Relaxed crystal structures

ScUTe3 (Cmcm), relaxed in PBE:
{"group": "Cmcm", "cell": {"a": 4.169, "b": 13.729, "c": 10.44}, "sites": [["U", "4c", 0, 0.7515, 0.25], ["Sc", "4a", 0, 0, 0], ["Te", "4c", 0, 0.0822, 0.25], ["Te", "8f", 0, 0.3555, 0.0582]]}
